Relaxed structures: Pnma YF3(010) on P-4m2 InGaSb2(100) [zincblende (110)]

1 cell of YF3(010) on 1 of InGaSb2(100), with [001] along [010]; the film is strained by +2.4% and +0.3% in the plane and −0.6% along its normal. The learned potential PET-MAD placed the film on the substrate, for up to three pairs of terminations. DFT then relaxed up to 6 Å on each side of the interface, with the rest of the substrate held and the rest of the film rigid, and the same atoms of each slab alone.

The strained slab of Pnma YF3(010) alone (36 F and 12 Y atoms), relaxed in r2SCAN+rVV10:
48
Lattice="4.4447 0 0 0 6.3882 0 0 0 33.6" pbc="T T F"
F 0.635 0.136 7.048
F 4.181 3.33 7.048
F 1.802 2.486 8.233
F 3.015 5.679 8.233
Y 3.86 1.519 8.293
Y 0.955 4.713 8.293
F 0.698 0.186 9.608
F 4.119 3.379 9.608
F 2.954 1.287 10.409
F 1.861 4.481 10.409
F 0.885 2.168 11.713
Y 3.244 3.167 11.705
F 3.93 5.361 11.712
Y 1.569 6.361 11.706
F 2.973 1.27 12.976
F 1.842 4.465 12.976
F 0.748 0.178 13.83
F 4.066 3.375 13.829
Y 3.786 1.472 15.102
F 1.702 2.472 15.102
Y 1.033 4.665 15.102
F 3.112 5.667 15.101
F 0.748 0.18 16.374
F 4.067 3.375 16.375
F 2.97 1.273 17.226
F 1.844 4.466 17.227
F 0.891 2.174 18.5
Y 3.252 3.175 18.499
F 3.923 5.367 18.502
Y 1.56 6.368 18.499
F 2.973 1.27 19.771
F 1.842 4.465 19.771
F 0.748 0.178 20.625
F 4.066 3.375 20.625
Y 3.786 1.475 21.905
F 1.705 2.475 21.894
Y 1.027 4.669 21.906
F 3.11 5.668 21.895
F 0.737 0.165 23.195
F 4.08 3.358 23.194
F 2.922 1.263 24.01
F 1.891 4.458 24.01
Y 3.181 3.131 25.326
Y 1.629 6.325 25.325
F 0.796 2.165 25.384
F 4.02 5.356 25.384
F 2.86 1.32 26.581
F 1.954 4.515 26.581

The interface (36 F, 5 Ga, 5 In, 10 Sb and 12 Y atoms), relaxed in r2SCAN+rVV10:
68
Lattice="4.4447 0 0 0 6.3882 0 0 0 56" pbc="T T F"
Sb 2.215 4.46 7.12
In 4.438 5.939 7.871
Ga 2.228 3.246 9.503
Sb 0.003 1.752 9.563
In 0 0 11.78
Sb 2.222 4.681 11.78
Sb 0 1.708 14.002
Ga 2.222 3.194 14.002
In 0 0 16.225
Sb 2.222 4.681 16.225
Sb 0 1.708 18.447
Ga 2.222 3.194 18.447
In 0 0 20.669
Sb 2.222 4.681 20.669
Sb 4.437 1.691 22.915
Ga 2.215 3.178 22.858
Sb 2.195 4.719 25.039
In 4.42 0.018 25.185
Ga 2.238 2.831 26.87
Sb 4.441 1.563 27.52
F 2.732 3.567 29.328
F 1.95 0.261 29.45
Y 3.213 1.672 30.628
F 0.782 2.699 30.653
Y 1.609 4.893 30.719
F 3.999 5.827 30.669
F 2.942 3.544 31.943
F 1.886 0.387 31.985
F 4.075 1.459 32.782
F 0.744 4.653 32.812
Y 1.016 0.16 34.077
F 1.698 2.355 34.084
Y 3.78 3.343 34.07
F 3.099 5.538 34.076
F 4.054 1.453 35.346
F 0.74 4.647 35.346
F 1.832 0.362 36.2
F 2.959 3.554 36.2
Y 3.244 1.653 37.473
F 0.879 2.655 37.471
Y 1.552 4.848 37.472
F 3.913 5.848 37.472
F 1.833 0.363 38.745
F 2.96 3.556 38.745
F 4.055 1.454 39.597
F 0.736 4.649 39.596
Y 1.019 0.163 40.869
F 1.69 2.355 40.872
Y 3.771 3.356 40.869
F 3.103 5.55 40.871
F 4.054 1.453 42.141
F 0.74 4.647 42.141
F 1.832 0.362 42.995
F 2.959 3.554 42.995
Y 3.239 1.657 44.276
F 0.877 2.656 44.265
Y 1.552 4.851 44.276
F 3.916 5.851 44.265
F 1.846 0.346 45.565
F 2.948 3.541 45.566
F 4.102 1.446 46.38
F 0.689 4.639 46.38
Y 0.948 0.119 47.696
Y 3.841 3.312 47.695
F 1.786 2.344 47.754
F 3.007 5.541 47.755
F 4.165 1.503 48.952
F 0.627 4.696 48.951
